Relaxed structures from a DFT study of HNMe2 adsorbed on hydroxylated bixbyite Y2O3(111), with 3.1 bridging OH per nm²

They can include metastable forms and reference structures, such as a clean host or a free molecule. Learned potentials proposed many of the starting structures, and made any amorphous part.

A slab (C2H19NO78Y48), relaxed in r2SCAN+rVV10 with the first 49 atoms held:
148
Lattice="14.9658 0 0 -7.4829 12.9608 0 0 0 32" pbc="T T F"
H -1.825 3.313 5.002
H 5.525 9.718 5.001
H -3.696 12.884 5
H 0.259 6.599 5.153
H -1.896 9.438 5.152
H 1.629 9.884 5.155
O -1.912 3.443 5.949
O 5.454 9.578 5.948
O -3.539 12.895 5.947
O 0.044 6.606 6.089
O -1.782 9.615 6.089
O 1.737 9.692 6.09
O 3.625 6.319 6.573
O -3.821 6.657 6.573
O 0.195 12.936 6.573
O 10.947 0.073 6.771
O 9.253 3.142 6.771
O 2.075 3.438 6.77
O 5.58 3.372 6.772
O 7.615 6.438 6.772
O 9.425 9.44 6.77
Y -1.958 5.545 7.085
Y 3.656 8.487 7.086
Y -1.699 11.879 7.085
Y 3.739 2.058 7.239
Y 7.326 2.067 7.162
Y 11.31 2.204 7.24
Y 9.509 5.306 7.162
Y 5.612 5.577 7.162
Y 7.397 8.688 7.24
Y 1.765 5.472 7.426
Y -0.001 8.637 7.362
Y -3.624 8.691 7.426
Y 1.857 11.748 7.427
Y 0.221 2.395 7.503
Y -5.519 11.567 7.505
Y 5.295 11.95 7.504
O 1.839 0.818 7.775
O 13.335 1.179 7.775
O 7.274 10.954 7.776
O 5.481 0.798 8.087
O 11.531 4.343 8.086
O -0.264 4.528 8.118
O 5.435 7.81 8.087
O 3.69 10.464 8.118
O -3.429 10.92 8.118
O -1.657 7.545 8.301
O 1.773 7.75 8.301
O -0.12 10.617 8.302
O 7.565 2.315 9.305
O 5.689 5.24 9.307
O 9.161 5.384 9.3
O 11.03 1.927 9.474
O 3.637 2.438 9.481
O 7.77 8.581 9.472
O 2.035 5.159 9.647
O -4.045 8.611 9.643
O 2.002 12.156 9.637
O 0.23 2.152 9.736
O -5.73 11.676 9.742
O 5.511 12.083 9.735
Y 2.1 0.94 10.114
Y 13.095 1.345 10.112
Y 7.255 10.661 10.114
Y 5.613 1.336 10.19
Y 10.988 4.19 10.184
Y 5.825 7.42 10.188
Y -0.003 4.326 10.328
Y -3.734 10.777 10.345
Y 3.742 10.804 10.322
Y 7.472 4.314 10.357
Y 9.133 1.224 10.475
Y 3.963 4.439 10.487
Y 1.865 7.294 10.537
Y 9.332 7.29 10.464
Y -2.124 7.693 10.541
Y 0.243 10.947 10.517
O -0.244 6.496 10.921
O 1.987 9.517 10.904
O -1.72 9.909 10.88
O 4.022 0.006 11.019
O 12.928 3.473 11.012
O 5.489 9.46 11.01
O 7.197 0.073 11.175
O 11.296 6.183 11.174
O 3.93 6.702 11.191
O 5.776 3.224 11.393
O 9.268 3.394 11.386
O 7.372 6.326 11.383
O 13.188 0.871 12.352
O 1.641 1.105 12.351
O 7.619 10.976 12.355
O 0.263 4.143 12.543
O 9.449 7.843 12.543
O 3.777 11.138 12.533
O 9.55 0.843 12.572
O 3.427 4.282 12.584
O -4.001 10.61 12.601
O 0.253 10.695 12.831
O 1.619 7.471 12.862
O -1.92 7.824 12.864
Y -0.243 6.264 13.149
Y 2.194 9.656 13.138
Y -1.855 10.055 13.149
Y -1.762 3.165 13.219
Y 5.625 9.857 13.215
Y -3.866 12.892 13.224
Y 7.484 12.955 13.289
Y 3.64 6.425 13.427
Y 11.172 6.562 13.416
Y 0.109 12.943 13.411
Y 9.357 3.056 13.537
Y 5.44 3.326 13.544
Y 7.619 6.57 13.533
Y 11.326 0.156 13.57
Y 1.945 3.084 13.575
Y 9.163 9.694 13.585
O 7.353 2.208 13.924
O -2.088 5.205 13.882
O 9.358 5.257 13.916
O 5.691 5.494 13.925
O 4.012 8.566 13.873
O -1.921 12.202 13.852
O 3.801 1.964 14.104
O 11.356 2.32 14.102
O 7.261 8.662 14.097
O -0.051 2.032 14.564
O 5.745 11.903 14.565
O -5.702 11.975 14.567
O 1.901 5.209 14.716
O 2.032 12.032 14.722
O -4.3 8.418 14.962
H -0.285 2.042 15.496
H -1.371 7.27 15.466
H 0.178 8.169 15.542
H 5.85 11.696 15.498
H -5.591 12.17 15.502
N -1.57 9.351 15.607
H 1.818 5.335 15.665
H -2.575 9.156 15.693
H 1.989 11.924 15.675
H -4.619 8.149 15.828
C -0.852 8.119 15.921
H -1.744 11.345 16.226
H -0.115 10.682 16.306
C -1.171 10.454 16.482
H -0.792 7.932 17.002
H -1.297 10.21 17.545

A slab (C2H19NO78Y48), relaxed in r2SCAN+rVV10 with the first 49 atoms held:
148
Lattice="14.9658 0 0 -7.4829 12.9608 0 0 0 32" pbc="T T F"
H -1.825 3.313 5.002
H 5.525 9.718 5.001
H -3.696 12.884 5
H 0.259 6.599 5.153
H -1.896 9.438 5.152
H 1.629 9.884 5.155
O -1.912 3.443 5.949
O 5.454 9.578 5.948
O -3.539 12.895 5.947
O 0.044 6.606 6.089
O -1.782 9.615 6.089
O 1.737 9.692 6.09
O 3.625 6.319 6.573
O -3.821 6.657 6.573
O 0.195 12.936 6.573
O 10.947 0.073 6.771
O 9.253 3.142 6.771
O 2.075 3.438 6.77
O 5.58 3.372 6.772
O 7.615 6.438 6.772
O 9.425 9.44 6.77
Y -1.958 5.545 7.085
Y 3.656 8.487 7.086
Y -1.699 11.879 7.085
Y 3.739 2.058 7.239
Y 7.326 2.067 7.162
Y 11.31 2.204 7.24
Y 9.509 5.306 7.162
Y 5.612 5.577 7.162
Y 7.397 8.688 7.24
Y 1.765 5.472 7.426
Y -0.001 8.637 7.362
Y -3.624 8.691 7.426
Y 1.857 11.748 7.427
Y 0.221 2.395 7.503
Y -5.519 11.567 7.505
Y 5.295 11.95 7.504
O 1.839 0.818 7.775
O 13.335 1.179 7.775
O 7.274 10.954 7.776
O 5.481 0.798 8.087
O 11.531 4.343 8.086
O -0.264 4.528 8.118
O 5.435 7.81 8.087
O 3.69 10.464 8.118
O -3.429 10.92 8.118
O -1.657 7.545 8.301
O 1.773 7.75 8.301
O -0.12 10.617 8.302
O 7.565 2.318 9.304
O 5.69 5.241 9.308
O 9.163 5.386 9.301
O 11.03 1.928 9.472
O 3.636 2.44 9.48
O 7.771 8.581 9.473
O 2.034 5.158 9.648
O -4.043 8.612 9.644
O 2.002 12.155 9.637
O 0.229 2.15 9.735
O -5.732 11.677 9.741
O 5.508 12.081 9.735
Y 2.099 0.941 10.113
Y 13.094 1.343 10.111
Y 7.254 10.66 10.114
Y 5.613 1.338 10.189
Y 10.99 4.193 10.185
Y 5.826 7.42 10.189
Y -0.004 4.323 10.325
Y -3.737 10.78 10.343
Y 3.739 10.802 10.323
Y 7.474 4.316 10.358
Y 9.133 1.225 10.472
Y 3.963 4.439 10.487
Y 1.864 7.292 10.537
Y 9.335 7.292 10.465
Y -2.12 7.697 10.546
Y 0.241 10.949 10.519
O -0.247 6.493 10.921
O 1.983 9.515 10.905
O -1.724 9.911 10.882
O 4.02 0.01 11.016
O 12.927 3.469 11.011
O 5.487 9.459 11.011
O 7.198 0.076 11.17
O 11.305 6.188 11.175
O 3.929 6.703 11.191
O 5.776 3.226 11.394
O 9.271 3.395 11.384
O 7.373 6.327 11.385
O 13.187 0.866 12.351
O 1.64 1.105 12.352
O 7.618 10.974 12.355
O 0.262 4.133 12.538
O 9.453 7.843 12.543
O 3.769 11.133 12.536
O 9.552 0.844 12.567
O 3.426 4.283 12.585
O -4.009 10.623 12.597
O 0.249 10.701 12.829
O 1.617 7.465 12.861
O -1.897 7.83 12.893
Y -0.243 6.249 13.146
Y 2.184 9.651 13.14
Y -1.762 3.156 13.217
Y 5.621 9.855 13.215
Y -1.871 10.074 13.152
Y -3.87 12.9 13.222
Y 7.483 12.951 13.288
Y 3.639 6.426 13.426
Y 11.177 6.559 13.424
Y 0.109 12.948 13.405
Y 9.36 3.056 13.535
Y 5.44 3.328 13.544
Y 7.623 6.569 13.535
Y 11.323 0.153 13.57
Y 1.943 3.083 13.575
Y 9.165 9.69 13.586
O -1.92 12.219 13.841
O 7.355 2.213 13.922
O -2.088 5.195 13.875
O 9.362 5.253 13.911
O 5.692 5.496 13.925
O 4.006 8.566 13.876
O 3.798 1.969 14.108
O 11.357 2.315 14.105
O 7.259 8.662 14.094
O -0.051 2.028 14.565
O 5.743 11.9 14.565
O -5.7 11.973 14.573
O 1.885 5.212 14.712
O 2.023 12.043 14.731
O -4.279 8.406 14.924
H 0.191 8.283 15.255
H -0.289 2.039 15.496
H 5.848 11.693 15.497
H -5.604 12.189 15.504
H -2.163 8.646 15.561
N -1.531 9.446 15.601
H 1.808 5.331 15.662
H 1.985 11.961 15.687
H -4.477 8.243 15.85
H 0.482 9.903 15.904
C -0.181 9.034 15.961
H -3.118 10.616 16.285
C -2.078 10.419 16.547
H -1.531 11.358 16.457
H -0.112 8.616 16.975
H -2.03 10.063 17.585

A slab (C2H19NO78Y48), relaxed in r2SCAN+rVV10 with the first 49 atoms held:
148
Lattice="14.9658 0 0 -7.4829 12.9608 0 0 0 32" pbc="T T F"
H -1.825 3.313 5.002
H 5.525 9.718 5.001
H -3.696 12.884 5
H 0.259 6.599 5.153
H -1.896 9.438 5.152
H 1.629 9.884 5.155
O -1.912 3.443 5.949
O 5.454 9.578 5.948
O -3.539 12.895 5.947
O 0.044 6.606 6.089
O -1.782 9.615 6.089
O 1.737 9.692 6.09
O 3.625 6.319 6.573
O -3.821 6.657 6.573
O 0.195 12.936 6.573
O 10.947 0.073 6.771
O 9.253 3.142 6.771
O 2.075 3.438 6.77
O 5.58 3.372 6.772
O 7.615 6.438 6.772
O 9.425 9.44 6.77
Y -1.958 5.545 7.085
Y 3.656 8.487 7.086
Y -1.699 11.879 7.085
Y 3.739 2.058 7.239
Y 7.326 2.067 7.162
Y 11.31 2.204 7.24
Y 9.509 5.306 7.162
Y 5.612 5.577 7.162
Y 7.397 8.688 7.24
Y 1.765 5.472 7.426
Y -0.001 8.637 7.362
Y -3.624 8.691 7.426
Y 1.857 11.748 7.427
Y 0.221 2.395 7.503
Y -5.519 11.567 7.505
Y 5.295 11.95 7.504
O 1.839 0.818 7.775
O 13.335 1.179 7.775
O 7.274 10.954 7.776
O 5.481 0.798 8.087
O 11.531 4.343 8.086
O -0.264 4.528 8.118
O 5.435 7.81 8.087
O 3.69 10.464 8.118
O -3.429 10.92 8.118
O -1.657 7.545 8.301
O 1.773 7.75 8.301
O -0.12 10.617 8.302
O 7.565 2.319 9.304
O 5.691 5.241 9.308
O 9.165 5.388 9.302
O 11.031 1.929 9.473
O 3.636 2.44 9.48
O 7.772 8.581 9.473
O 2.036 5.158 9.646
O -4.041 8.612 9.645
O 2.002 12.155 9.637
O 0.229 2.149 9.735
O -5.731 11.677 9.741
O 5.508 12.081 9.735
Y 2.1 0.941 10.113
Y 13.094 1.343 10.111
Y 7.254 10.661 10.114
Y 5.614 1.339 10.189
Y 10.991 4.193 10.185
Y 5.828 7.421 10.189
Y -0.003 4.322 10.324
Y -3.735 10.781 10.343
Y 3.739 10.803 10.324
Y 7.475 4.317 10.358
Y 9.133 1.225 10.472
Y 3.964 4.439 10.487
Y 1.865 7.291 10.535
Y 9.336 7.292 10.467
Y -2.117 7.697 10.545
Y 0.241 10.949 10.52
O -0.244 6.49 10.918
O 1.983 9.514 10.903
O -1.724 9.91 10.886
O 4.022 0.011 11.016
O 12.928 3.47 11.011
O 5.487 9.46 11.011
O 7.197 0.077 11.171
O 11.307 6.188 11.177
O 3.931 6.703 11.191
O 5.777 3.227 11.394
O 9.271 3.395 11.384
O 7.375 6.328 11.386
O 13.187 0.867 12.351
O 1.642 1.105 12.352
O 7.618 10.975 12.355
O 0.264 4.13 12.536
O 9.455 7.842 12.547
O 3.768 11.133 12.538
O 9.552 0.845 12.567
O 3.427 4.283 12.586
O -4.009 10.625 12.593
O 0.249 10.701 12.829
O 1.62 7.463 12.857
O -1.89 7.826 12.888
Y -0.239 6.246 13.143
Y 2.183 9.648 13.137
Y -1.761 3.156 13.217
Y 5.621 9.855 13.217
Y -1.873 10.067 13.156
Y -3.867 12.899 13.223
Y 7.484 12.952 13.288
Y 3.642 6.425 13.425
Y -3.784 6.562 13.424
Y 0.108 12.947 13.406
Y 9.36 3.057 13.535
Y 5.442 3.328 13.544
Y 7.626 6.57 13.535
Y 11.322 0.154 13.57
Y 1.945 3.081 13.574
Y 9.168 9.693 13.585
O -1.92 12.213 13.848
O 7.355 2.214 13.922
O -2.084 5.196 13.878
O 9.365 5.255 13.913
O 5.693 5.496 13.925
O 4.006 8.566 13.877
O 3.8 1.969 14.107
O 11.357 2.316 14.104
O 7.262 8.663 14.095
O -0.05 2.028 14.565
O 5.743 11.901 14.565
O -5.699 11.974 14.572
O 1.88 5.215 14.709
O 2.02 12.058 14.737
O -4.243 8.435 14.904
H 0.321 8.3 15.183
H -0.287 2.04 15.496
H 5.849 11.693 15.497
H -5.599 12.188 15.503
H -2.026 8.598 15.565
N -1.42 9.417 15.586
H 1.804 5.333 15.659
H 1.986 11.983 15.694
H -4.394 8.299 15.843
H 0.588 9.929 15.825
C -0.048 9.041 15.902
H -3.011 10.551 16.323
H -1.435 11.324 16.452
C -1.961 10.374 16.553
H 0.067 8.625 16.912
H -1.873 10.015 17.588

A slab (C2H19NO78Y48), relaxed in r2SCAN+rVV10 with the first 49 atoms held:
148
Lattice="14.9658 0 0 -7.4829 12.9608 0 0 0 32" pbc="T T F"
H -1.825 3.313 5.002
H 5.525 9.718 5.001
H -3.696 12.884 5
H 0.259 6.599 5.153
H -1.896 9.438 5.152
H 1.629 9.884 5.155
O -1.912 3.443 5.949
O 5.454 9.578 5.948
O -3.539 12.895 5.947
O 0.044 6.606 6.089
O -1.782 9.615 6.089
O 1.737 9.692 6.09
O 3.625 6.319 6.573
O -3.821 6.657 6.573
O 0.195 12.936 6.573
O 10.947 0.073 6.771
O 9.253 3.142 6.771
O 2.075 3.438 6.77
O 5.58 3.372 6.772
O 7.615 6.438 6.772
O 9.425 9.44 6.77
Y -1.958 5.545 7.085
Y 3.656 8.487 7.086
Y -1.699 11.879 7.085
Y 3.739 2.058 7.239
Y 7.326 2.067 7.162
Y 11.31 2.204 7.24
Y 9.509 5.306 7.162
Y 5.612 5.577 7.162
Y 7.397 8.688 7.24
Y 1.765 5.472 7.426
Y -0.001 8.637 7.362
Y -3.624 8.691 7.426
Y 1.857 11.748 7.427
Y 0.221 2.395 7.503
Y -5.519 11.567 7.505
Y 5.295 11.95 7.504
O 1.839 0.818 7.775
O 13.335 1.179 7.775
O 7.274 10.954 7.776
O 5.481 0.798 8.087
O 11.531 4.343 8.086
O -0.264 4.528 8.118
O 5.435 7.81 8.087
O 3.69 10.464 8.118
O -3.429 10.92 8.118
O -1.657 7.545 8.301
O 1.773 7.75 8.301
O -0.12 10.617 8.302
O 7.572 2.312 9.309
O 5.702 5.242 9.309
O 9.172 5.396 9.309
O 11.025 1.927 9.479
O 3.64 2.443 9.48
O 7.779 8.58 9.478
O 2.046 5.158 9.643
O -4.04 8.606 9.644
O 1.989 12.149 9.643
O 0.229 2.149 9.732
O -5.737 11.684 9.734
O 5.505 12.08 9.733
Y 2.099 0.945 10.117
Y 13.094 1.344 10.112
Y 7.254 10.664 10.11
Y 5.616 1.341 10.19
Y 10.992 4.188 10.189
Y 5.837 7.42 10.188
Y 0.005 4.321 10.323
Y -3.743 10.791 10.323
Y 3.731 10.801 10.319
Y 7.482 4.314 10.359
Y 9.131 1.213 10.494
Y 3.971 4.441 10.489
Y 1.875 7.294 10.536
Y 9.344 7.294 10.487
Y -2.105 7.684 10.537
Y 0.224 10.935 10.535
O -0.225 6.488 10.911
O 1.971 9.519 10.908
O -1.754 9.906 10.909
O 4.025 0.02 11.01
O 12.931 3.475 11.006
O 5.491 9.46 11.007
O 7.186 0.059 11.191
O 11.314 6.191 11.191
O 3.943 6.704 11.19
O 5.785 3.229 11.395
O 9.273 3.39 11.394
O 7.386 6.33 11.394
O 13.187 0.873 12.343
O 1.642 1.101 12.354
O 7.627 10.964 12.351
O 0.274 4.123 12.529
O -4.05 10.655 12.532
O 3.766 11.127 12.52
O 9.534 0.823 12.593
O 3.436 4.287 12.588
O 9.465 7.837 12.59
O 1.642 7.466 12.858
O -1.84 7.805 12.857
O 0.194 10.642 12.852
Y -0.206 6.239 13.148
Y 2.177 9.664 13.148
Y -1.973 10.016 13.145
Y -1.759 3.154 13.215
Y 5.62 9.883 13.199
Y -3.871 12.902 13.217
Y 7.467 12.948 13.305
Y 3.652 6.431 13.422
Y -3.739 6.574 13.425
Y 0.087 12.902 13.425
Y 9.357 3.043 13.544
Y 5.45 3.328 13.547
Y 7.645 6.566 13.543
Y 11.336 0.137 13.582
Y 1.949 3.077 13.571
Y 9.182 9.725 13.572
O 7.346 2.188 13.927
O -2.066 5.196 13.873
O 9.388 5.26 13.925
O 5.708 5.5 13.935
O 4.021 8.576 13.888
O -1.95 12.145 13.874
O 3.812 1.967 14.097
O 11.356 2.311 14.093
O 7.277 8.667 14.143
O 5.74 11.933 14.52
O -0.046 2.036 14.559
O -5.693 11.974 14.567
O 1.882 5.216 14.699
O -3.919 8.709 14.706
O 2.032 11.943 14.691
H 5.78 11.389 15.347
H -0.295 2.016 15.487
H -5.582 12.189 15.496
H 1.791 5.335 15.648
H 1.981 11.81 15.642
H -3.76 8.724 15.653
H 6.348 9.195 15.817
H 4.077 9.039 16.328
N 5.959 9.909 16.446
H 7.894 10.585 16.844
C 4.754 9.414 17.097
C 6.992 10.301 17.391
H 4.267 10.229 17.641
H 4.96 8.607 17.816
H 6.66 11.167 17.971
H 7.254 9.502 18.1
